Relaxed structures: I-42m Cu2ZnGeS4(001) on I-42m Zr3GeO8(001)

1 cell of Cu2ZnGeS4(001) on 1 of Zr3GeO8(001), with [100] along [100]; the film is strained by −4.8% and −4.8% in the plane and +5.9% along its normal. The learned potential PET-MAD placed the film on the substrate, for up to three pairs of terminations. DFT then relaxed up to 6 Å on each side of the interface, with the rest of the substrate held and the rest of the film rigid, and the same atoms of each slab alone.

The interface (10 Cu, 9 Ge, 32 O, 20 S, 5 Zn and 12 Zr atoms), relaxed in r2SCAN+rVV10:
88
Lattice="5.0088 0 0 0 5.0088 0 0 0 61.44" pbc="T T F"
O 1.334 1.342 6.713
O 3.663 3.671 6.712
Ge 2.499 2.505 7.419
Zr 5.003 0.002 7.649
O 3.58 1.425 8.38
O 1.418 3.585 8.381
O 0.961 0.966 9.315
O 4.038 4.044 9.314
Zr 2.501 0.003 10.205
Zr 5.007 2.507 10.205
O 3.478 1.532 11.135
O 1.53 3.48 11.134
O 1.069 1.069 11.897
O 3.94 3.94 11.897
Ge 0 0 12.834
Zr 2.504 2.504 12.834
O 3.94 1.069 13.771
O 1.069 3.94 13.771
O 1.519 1.519 14.496
O 3.49 3.49 14.496
Zr 2.504 0 15.448
Zr 0 2.504 15.448
O 4.023 0.986 16.4
O 0.986 4.023 16.4
O 1.435 1.435 17.125
O 3.573 3.573 17.125
Zr 0 0 18.061
Ge 2.504 2.504 18.061
O 3.573 1.435 18.999
O 1.435 3.573 18.999
O 0.986 0.986 19.724
O 4.023 4.023 19.724
Zr 2.504 0 20.675
Zr 0 2.504 20.675
O 3.491 1.522 21.621
O 1.52 3.484 21.621
O 1.087 1.066 22.369
O 3.924 3.939 22.369
Zr 2.506 2.503 23.302
Ge 0.001 5.007 23.28
O 3.962 1.097 24.193
O 1.049 3.909 24.193
O 1.534 1.487 25.02
O 3.477 3.517 25.021
Zr 0.001 2.501 25.863
Zr 2.505 5.006 25.963
O 3.893 1.159 26.839
O 1.117 3.844 26.84
Cu 0.01 0.006 28.136
S 1.434 1.344 29.114
S 3.589 3.675 29.113
Ge 2.51 0.003 30.528
Zn 0.005 2.507 30.494
S 3.748 1.222 31.925
S 1.272 3.793 31.924
Cu 0.007 0.004 33.324
Cu 2.511 2.509 33.306
S 1.227 1.286 34.708
S 3.795 3.732 34.708
Ge 0.001 2.503 36.117
Zn 2.505 5.007 36.115
S 3.786 1.282 37.526
S 1.225 3.725 37.527
Cu 0.006 0.006 38.918
Cu 2.511 2.508 38.919
S 1.29 1.227 40.311
S 3.731 3.79 40.311
Zn 0.001 2.502 41.719
Ge 2.505 5.007 41.721
S 3.729 1.22 43.13
S 1.282 3.787 43.129
Cu 0.007 0.004 44.522
Cu 2.51 2.511 44.521
S 1.227 1.286 45.915
S 3.795 3.732 45.915
Ge 0.001 2.503 47.324
Zn 2.505 5.007 47.322
S 3.786 1.282 48.732
S 1.225 3.725 48.734
Cu 0.006 0.007 50.115
Cu 2.515 2.511 50.145
S 1.269 1.223 51.511
S 3.759 3.792 51.511
Ge 2.511 5.008 52.912
Zn 0.007 2.504 52.973
S 3.522 1.381 54.352
S 1.509 3.623 54.354
Cu 0.002 4.996 54.706

The strained slab of I-42m Cu2ZnGeS4(001) alone (10 Cu, 5 Ge, 20 S and 5 Zn atoms), relaxed in r2SCAN+rVV10:
40
Lattice="5.0088 0 0 0 5.0088 0 0 0 40.32" pbc="T T F"
Cu 0.003 0.01 7.177
S 1.508 1.396 7.515
S 3.511 3.629 7.515
Zn 0.004 2.511 8.905
Ge 2.508 0.006 8.974
S 3.755 1.228 10.366
S 1.262 3.792 10.365
Cu 2.509 2.509 11.743
Cu 0.004 0.005 11.766
S 1.222 1.289 13.148
S 3.789 3.735 13.148
Zn 2.499 0.001 14.555
Ge 5.004 2.506 14.557
S 3.78 1.285 15.965
S 1.219 3.728 15.967
Cu 0 0.009 17.358
Cu 2.506 2.511 17.358
S 1.285 1.23 18.751
S 3.726 3.793 18.751
Ge 2.5 0.002 20.16
Zn 5.004 2.505 20.158
S 3.724 1.223 21.57
S 1.276 3.79 21.569
Cu 0.001 0.007 22.962
Cu 2.504 2.514 22.961
S 1.222 1.289 24.354
S 3.789 3.735 24.354
Zn 2.499 0.001 25.762
Ge 5.004 2.506 25.764
S 3.78 1.285 27.172
S 1.219 3.728 27.173
Cu 0.001 0.01 28.554
Cu 2.509 2.514 28.585
S 1.264 1.226 29.951
S 3.754 3.795 29.951
Ge 2.506 0.002 31.351
Zn 0.001 2.507 31.413
S 3.517 1.384 32.791
S 1.503 3.626 32.793
Cu 5.005 4.999 33.145

The interface (10 Cu, 9 Ge, 32 O, 20 S, 5 Zn and 12 Zr atoms), relaxed in r2SCAN+rVV10:
88
Lattice="5.0088 0 0 0 5.0088 0 0 0 61.44" pbc="T T F"
O 1.163 1.177 6.768
O 3.839 3.853 6.769
Zr 2.498 0.009 7.726
Zr 5.004 2.514 7.726
O 3.505 1.508 8.618
O 1.502 3.511 8.617
O 1.074 1.077 9.444
O 3.936 3.934 9.443
Zr 2.503 2.506 10.33
Ge 0 0 10.354
O 3.93 1.078 11.266
O 1.079 3.932 11.267
O 1.519 1.519 12.01
O 3.49 3.49 12.01
Zr 2.504 0 12.961
Zr 0 2.504 12.961
O 4.023 0.986 13.913
O 0.986 4.023 13.913
O 1.435 1.435 14.638
O 3.573 3.573 14.638
Zr 0 0 15.575
Ge 2.504 2.504 15.575
O 3.573 1.435 16.512
O 1.435 3.573 16.512
O 0.986 0.986 17.237
O 4.023 4.023 17.237
Zr 2.504 0 18.189
Zr 0 2.504 18.189
O 3.49 1.519 19.14
O 1.519 3.49 19.14
O 1.069 1.069 19.865
O 3.94 3.94 19.865
Ge 0 0 20.802
Zr 2.504 2.504 20.802
O 3.932 1.064 21.722
O 1.077 3.945 21.723
O 1.523 1.528 22.493
O 3.489 3.474 22.498
Zr 2.507 0.002 23.401
Zr 5.007 2.497 23.445
O 4.056 0.926 24.323
O 1.005 4.025 24.33
O 1.412 1.418 25.207
O 3.666 3.517 25.216
Zr 0.029 4.976 26.024
Ge 2.535 2.469 26.127
O 3.616 1.283 26.879
O 1.453 3.653 26.878
Cu 2.526 4.972 28.147
S 3.989 3.646 29.05
S 1.078 1.3 29.051
Zn 2.535 2.471 30.403
Ge 0.03 4.976 30.486
S 3.791 1.194 31.863
S 1.278 3.748 31.863
Cu 0.032 2.469 33.245
Cu 2.536 4.973 33.264
S 1.316 1.246 34.647
S 3.757 3.692 34.647
Ge 2.531 2.475 36.056
Zn 0.026 4.98 36.054
S 3.755 1.254 37.466
S 1.307 3.696 37.465
Cu 0.032 2.47 38.858
Cu 2.535 4.972 38.857
S 1.252 1.188 40.251
S 3.82 3.751 40.25
Zn 2.53 2.476 41.658
Ge 0.026 4.98 41.66
S 3.811 1.191 43.068
S 1.25 3.758 43.07
Cu 0.031 2.468 44.46
Cu 2.536 4.974 44.461
S 1.316 1.246 45.854
S 3.757 3.692 45.854
Ge 2.531 2.475 47.263
Zn 0.026 4.98 47.261
S 3.755 1.254 48.673
S 1.307 3.696 48.672
Cu 0.035 2.467 50.085
Cu 2.536 4.971 50.054
S 1.28 1.186 51.45
S 3.799 3.755 51.45
Zn 2.537 2.474 52.912
Ge 0.032 4.979 52.851
S 4.038 1.355 54.293
S 1.043 3.597 54.291
Cu 2.532 4.991 54.645
